Relaxed structures: Ba6ZrS8

In Ba6ZrS8, one S atom in 16 (5-fold site) was replaced by P or As. All runs used one cell of 30 atoms, in which the atoms and the lattice relaxed.

Ba6ZrS8 (Fm-3m), relaxed in r2SCAN+rVV10:
{"group": "Fm-3m", "cell": {"a": 12.519}, "sites": [["Ba", "24d", 0, 0.25, 0.25], ["S", "8c", 0.25, 0.25, 0.25], ["S", "24e", 0, 0, 0.2103], ["Zr", "4a", 0, 0, 0]]}

Ba6ZrS8 (Fm-3m), relaxed in HSE06:
{"group": "Fm-3m", "cell": {"a": 12.547}, "sites": [["Ba", "24d", 0, 0.25, 0.25], ["S", "8c", 0.25, 0.25, 0.25], ["S", "24e", 0, 0, 0.2093], ["Zr", "4a", 0, 0, 0]]}

P substituting for S (5-fold site) in Ba6ZrS8 (Fm-3m), 1 in 16, spin-polarized, relaxed in r2SCAN:
{"group": "P4mm", "cell": {"a": 8.915, "c": 12.594}, "sites": [["Ba", "2c", 0, 0.5, 0.4999], ["Ba", "2c", 0, 0.5, 0.9997], ["Ba", "4d", 0.2495, 0.2495, 0.2501], ["Ba", "4d", 0.2529, 0.2529, 0.7492], ["P", "1a", 0, 0, 0.7912], ["S", "1a", 0, 0, 0.2147], ["S", "1b", 0.5, 0.5, 0.2895], ["S", "1b", 0.5, 0.5, 0.71], ["S", "2c", 0, 0.5, 0.2499], ["S", "2c", 0, 0.5, 0.7498], ["S", "4d", 0.2097, 0.2097, 0.0002], ["S", "4d", 0.2914, 0.2914, 0.4996], ["Zr", "1a", 0, 0, 0.003], ["Zr", "1b", 0.5, 0.5, 0.4968]]}

P substituting for S (5-fold site) in Ba6ZrS8 (Fm-3m), 1 in 16, spin-polarized, relaxed in PBEsol:
{"group": "P4mm", "cell": {"a": 8.783, "c": 12.413}, "sites": [["Ba", "2c", 0, 0.5, 0.4999], ["Ba", "2c", 0, 0.5, 0.9996], ["Ba", "4d", 0.2495, 0.2495, 0.2501], ["Ba", "4d", 0.2524, 0.2524, 0.7493], ["P", "1a", 0, 0, 0.7905], ["S", "1a", 0, 0, 0.2154], ["S", "1b", 0.5, 0.5, 0.2886], ["S", "1b", 0.5, 0.5, 0.7105], ["S", "2c", 0, 0.5, 0.2498], ["S", "2c", 0, 0.5, 0.7498], ["S", "4d", 0.2105, 0.2105, 0.0002], ["S", "4d", 0.2905, 0.2905, 0.4996], ["Zr", "1a", 0, 0, 0.0032], ["Zr", "1b", 0.5, 0.5, 0.4967]]}

P substituting for S (5-fold site) in Ba6ZrS8 (Fm-3m), 1 in 16, spin-polarized, relaxed in r2SCAN+rVV10:
{"group": "P4mm", "cell": {"a": 8.869, "c": 12.527}, "sites": [["Ba", "2c", 0, 0.5, 0.4999], ["Ba", "2c", 0, 0.5, 0.9997], ["Ba", "4d", 0.2495, 0.2495, 0.2501], ["Ba", "4d", 0.2529, 0.2529, 0.7493], ["P", "1a", 0, 0, 0.7901], ["S", "1a", 0, 0, 0.2152], ["S", "1b", 0.5, 0.5, 0.2888], ["S", "1b", 0.5, 0.5, 0.7105], ["S", "2c", 0, 0.5, 0.2499], ["S", "2c", 0, 0.5, 0.7498], ["S", "4d", 0.2103, 0.2103, 0.0002], ["S", "4d", 0.2908, 0.2908, 0.4996], ["Zr", "1a", 0, 0, 0.0029], ["Zr", "1b", 0.5, 0.5, 0.4968]]}

P substituting for S (5-fold site) in Ba6ZrS8 (Fm-3m), 1 in 16, spin-polarized, relaxed in HSE06:
{"group": "P4mm", "cell": {"a": 8.889, "c": 12.557}, "sites": [["Ba", "2c", 0, 0.5, 0.4998], ["Ba", "2c", 0, 0.5, 0.9996], ["Ba", "4d", 0.2496, 0.2496, 0.2501], ["Ba", "4d", 0.253, 0.253, 0.7491], ["P", "1a", 0, 0, 0.7914], ["S", "1a", 0, 0, 0.2145], ["S", "1b", 0.5, 0.5, 0.2898], ["S", "1b", 0.5, 0.5, 0.7096], ["S", "2c", 0, 0.5, 0.2498], ["S", "2c", 0, 0.5, 0.7497], ["S", "4d", 0.2094, 0.2094, 0.0002], ["S", "4d", 0.2917, 0.2917, 0.4995], ["Zr", "1a", 0, 0, 0.0037], ["Zr", "1b", 0.5, 0.5, 0.497]]}

As substituting for S (5-fold site) in Ba6ZrS8 (Fm-3m), 1 in 16, spin-polarized, relaxed in r2SCAN:
{"group": "P4mm", "cell": {"a": 8.932, "c": 12.591}, "sites": [["As", "1a", 0, 0, 0.7844], ["Ba", "2c", 0, 0.5, 0.5004], ["Ba", "2c", 0, 0.5, 0.9999], ["Ba", "4d", 0.2497, 0.2497, 0.2504], ["Ba", "4d", 0.255, 0.255, 0.7492], ["S", "1a", 0, 0, 0.2151], ["S", "1b", 0.5, 0.5, 0.2888], ["S", "1b", 0.5, 0.5, 0.7096], ["S", "2c", 0, 0.5, 0.2502], ["S", "2c", 0, 0.5, 0.7502], ["S", "4d", 0.2092, 0.2092, 0.0008], ["S", "4d", 0.292, 0.292, 0.4994], ["Zr", "1a", 0, 0, 0.0055], ["Zr", "1b", 0.5, 0.5, 0.496]]}

As substituting for S (5-fold site) in Ba6ZrS8 (Fm-3m), 1 in 16, spin-polarized, relaxed in PBEsol:
{"group": "P4mm", "cell": {"a": 8.802, "c": 12.411}, "sites": [["As", "1a", 0, 0, 0.7839], ["Ba", "2c", 0, 0.5, 0.5004], ["Ba", "2c", 0, 0.5, 0.9999], ["Ba", "4d", 0.2497, 0.2497, 0.2504], ["Ba", "4d", 0.2548, 0.2548, 0.7493], ["S", "1a", 0, 0, 0.2159], ["S", "1b", 0.5, 0.5, 0.2878], ["S", "1b", 0.5, 0.5, 0.71], ["S", "2c", 0, 0.5, 0.2502], ["S", "2c", 0, 0.5, 0.7503], ["S", "4d", 0.21, 0.21, 0.0007], ["S", "4d", 0.2911, 0.2911, 0.4994], ["Zr", "1a", 0, 0, 0.0057], ["Zr", "1b", 0.5, 0.5, 0.4959]]}

As substituting for S (5-fold site) in Ba6ZrS8 (Fm-3m), 1 in 16, spin-polarized, relaxed in r2SCAN+rVV10:
{"group": "P4mm", "cell": {"a": 8.886, "c": 12.524}, "sites": [["As", "1a", 0, 0, 0.7832], ["Ba", "2c", 0, 0.5, 0.5005], ["Ba", "2c", 0, 0.5, 0], ["Ba", "4d", 0.2497, 0.2497, 0.2504], ["Ba", "4d", 0.255, 0.255, 0.7494], ["S", "1a", 0, 0, 0.2155], ["S", "1b", 0.5, 0.5, 0.288], ["S", "1b", 0.5, 0.5, 0.7101], ["S", "2c", 0, 0.5, 0.2503], ["S", "2c", 0, 0.5, 0.7503], ["S", "4d", 0.2098, 0.2098, 0.0007], ["S", "4d", 0.2913, 0.2913, 0.4994], ["Zr", "1a", 0, 0, 0.0052], ["Zr", "1b", 0.5, 0.5, 0.496]]}

As substituting for S (5-fold site) in Ba6ZrS8 (Fm-3m), 1 in 16, spin-polarized, relaxed in HSE06:
{"group": "P4mm", "cell": {"a": 8.908, "c": 12.555}, "sites": [["As", "1a", 0, 0, 0.7846], ["Ba", "2c", 0, 0.5, 0.5004], ["Ba", "2c", 0, 0.5, 0.9998], ["Ba", "4d", 0.2498, 0.2498, 0.2504], ["Ba", "4d", 0.2553, 0.2553, 0.7491], ["S", "1a", 0, 0, 0.215], ["S", "1b", 0.5, 0.5, 0.2891], ["S", "1b", 0.5, 0.5, 0.7093], ["S", "2c", 0, 0.5, 0.2502], ["S", "2c", 0, 0.5, 0.7502], ["S", "4d", 0.2088, 0.2088, 0.0008], ["S", "4d", 0.2923, 0.2923, 0.4993], ["Zr", "1a", 0, 0, 0.0063], ["Zr", "1b", 0.5, 0.5, 0.4961]]}
